Relaxed point defects in CaNiO2 (R-3m)

Each is one defect in a periodic cell, named by the atoms that it adds and removes. Nearby atoms may have rearranged, and its site needn't be the most stable one. Unless it was free, the lattice is the bulk crystal's, which may come from another functional.

One O vacancy (Ca24Ni24O47), relaxed in r2SCAN+U:
95
Lattice="0 11.0853 0 -9.6002 -5.5427 0 -12.8002 -9.2378 10.0431" pbc="T T T"
Ca -8.001 -2.769 0.002
Ca -4.802 -2.772 0.002
Ca -6.4 -0.001 0.002
Ca -3.2 -0.002 0.001
Ca -7.998 2.772 0.002
Ca -4.798 2.77 0.003
Ca -1.598 2.773 0.003
Ca -6.399 5.539 0.001
Ca -3.2 5.543 0.003
Ca -0.001 5.545 0.001
Ca -1.603 8.315 0.003
O -11.201 -4.618 1.385
O -7.999 -4.618 1.385
O -9.6 -1.847 1.395
O -6.4 -1.847 1.395
O -3.201 -1.848 1.395
O -11.2 0.923 1.395
O -8 0.923 1.394
O -4.8 0.923 1.394
O -9.6 3.694 1.385
O -6.399 3.695 1.395
O -3.2 3.695 1.395
O -4.8 6.466 1.395
Ni -11.162 -6.445 2.506
Ni -12.8 -3.695 2.513
Ni -9.6 -3.738 2.505
Ni -6.4 -3.695 2.513
Ni -11.199 -0.93 2.51
Ni -8.001 -0.93 2.51
Ni -4.794 -0.922 2.51
Ni -9.6 1.847 2.513
Ni -12.796 1.852 2.51
Ni -6.405 1.851 2.51
Ni -8.037 4.64 2.506
Ni -4.806 4.621 2.51
O -12.796 -5.53 3.632
O -11.209 -2.782 3.632
O -7.991 -2.782 3.632
O -4.794 -2.768 3.627
O -12.8 0 3.626
O -9.6 -0.007 3.627
O -6.4 0 3.626
O -11.187 2.768 3.632
O -8.013 2.768 3.632
O -4.806 2.775 3.627
O -6.404 5.556 3.632
Ca -15.992 -7.385 5.02
Ca -12.79 -7.385 5.01
Ca -14.409 -4.614 5.021
Ca -11.23 -4.602 5.048
Ca -7.97 -4.602 5.048
Ca -9.6 -1.859 5.01
Ca -12.809 -1.843 5.02
Ca -14.392 0.928 5.021
Ca -11.2 0.914 5.02
Ca -8 0.914 5.02
Ca -9.6 3.661 5.048
Ca -6.41 3.701 5.01
O -15.992 -9.233 6.418
O -17.6 -6.472 6.414
O -14.395 -6.463 6.414
O -11.197 -6.464 6.413
O -16.005 -3.692 6.414
O -12.808 -3.69 6.418
O -9.6 -3.699 6.413
O -17.604 -0.922 6.413
O -14.405 -0.921 6.414
O -11.2 -0.93 6.414
O -9.6 1.838 6.418
O -12.795 1.85 6.414
Ni -17.599 -8.31 7.535
Ni -14.397 -8.311 7.532
Ni -16 -5.543 7.533
Ni -12.804 -5.543 7.535
Ni -9.6 -5.543 7.532
Ni -17.597 -2.774 7.535
Ni -14.404 -2.769 7.532
Ni -11.201 -2.767 7.535
Ni -15.997 -0.002 7.535
Ni -12.8 -0.001 7.533
Ni -9.599 -0.005 7.532
Ni -11.202 2.769 7.535
O -17.6 -10.162 8.647
O -19.199 -7.393 8.649
O -15.999 -7.389 8.649
O -12.799 -7.388 8.647
O -17.598 -4.621 8.649
O -14.402 -4.618 8.649
O -11.201 -4.617 8.647
O -19.201 -1.849 8.647
O -16.003 -1.847 8.649
O -12.801 -1.845 8.649
O -14.4 0.923 8.647
O -11.199 0.921 8.647
Ca -12.8 1.847 10.036
